Relaxed structures: Fm-3m PaN(100) on Fm-3m Ag(111)

3 cells of PaN(100) on 5 of Ag(111), with [001] along [1-21]; the film is strained by +1.3% and −2.5% in the plane and +0.8% along its normal. The learned potential PET-MAD placed the film on the substrate, for up to three pairs of terminations. DFT then relaxed up to 6 Å on each side of the interface, with the rest of the substrate held and the rest of the film rigid, and the same atoms of each slab alone.

The interface (25 Ag, 15 N and 15 Pa atoms), relaxed in r2SCAN+rVV10:
55
Lattice="0 5.0002 0 -7.2172 -2.5001 0 0 0 35.84" pbc="T T F"
Ag -7.216 -0.834 6.8
Ag -4.329 -0.834 6.8
Ag -5.772 1.666 6.8
Ag -2.886 1.666 6.8
Ag -1.442 4.166 6.8
Ag -5.773 -0.004 9.159
Ag -2.886 -0.004 9.159
Ag -7.216 2.496 9.159
Ag -4.329 2.496 9.159
Ag -1.442 2.496 9.159
Ag -5.774 -1.667 11.509
Ag -4.33 0.833 11.509
Ag -1.443 0.833 11.509
Ag -2.887 3.334 11.509
Ag 0 3.334 11.509
Ag -5.769 1.668 13.839
Ag -0.003 1.673 13.822
Ag -1.454 4.164 13.838
Ag -4.331 -0.846 13.862
Ag -2.889 1.651 13.862
Ag -5.787 -0.024 16.2
Ag -1.444 2.479 16.2
Ag -0.007 4.993 16.161
Ag -2.892 -0.048 16.257
Ag -4.34 2.451 16.256
Pa -4.792 -0.993 19.1
Pa -7.197 1.459 19.096
Pa -2.385 1.506 19.107
N -7.199 -1.138 19.267
N -4.792 1.556 19.253
N -2.381 4.061 19.255
Pa -7.196 -1.002 21.641
N -4.792 -1.024 21.597
N -7.196 1.521 21.596
Pa -4.79 1.487 21.642
N -2.385 1.477 21.603
Pa -2.385 3.987 21.641
N -7.197 -1.012 24.112
Pa -4.792 -1.012 24.112
Pa -7.197 1.488 24.112
N -4.792 1.488 24.112
Pa -2.386 1.488 24.112
N -2.386 3.988 24.112
Pa -7.198 -1.014 26.576
Pa -4.793 1.486 26.576
Pa -2.387 3.986 26.576
N -4.799 -1.008 26.673
N -7.205 1.492 26.673
N -2.393 1.492 26.673
Pa -4.797 -1.012 28.979
Pa -7.203 1.488 28.979
N -4.815 1.494 29.044
Pa -2.391 1.488 28.979
N -0.003 1.494 29.044
N -2.409 3.994 29.044

The strained slab of Fm-3m PaN(100) alone (15 N and 15 Pa atoms), relaxed in r2SCAN+rVV10:
30
Lattice="0 5.0002 0 -7.2172 -2.5001 0 0 0 23.04" pbc="T T F"
N -7.204 -1.02 6.531
N -4.799 1.48 6.531
N -2.393 3.98 6.531
Pa -4.797 -1.017 6.623
Pa -7.203 1.483 6.623
Pa -2.392 1.483 6.623
Pa -7.201 -1.019 9.05
N -4.796 -1.019 9.03
N -7.201 1.481 9.03
Pa -4.795 1.481 9.05
N -2.39 1.481 9.03
Pa -2.39 3.981 9.05
N -7.2 -1.02 11.517
Pa -4.794 -1.02 11.517
Pa -7.2 1.48 11.517
N -4.794 1.48 11.517
Pa -2.389 1.48 11.517
N -2.389 3.98 11.517
Pa -7.201 -1.022 13.981
Pa -4.795 1.478 13.981
Pa -2.39 3.978 13.981
N -4.802 -1.016 14.078
N -7.207 1.484 14.078
N -2.396 1.484 14.078
Pa -4.799 -1.019 16.384
Pa -7.205 1.481 16.384
N -4.817 1.487 16.45
Pa -2.394 1.481 16.384
N -0.006 1.487 16.45
N -2.412 3.987 16.45
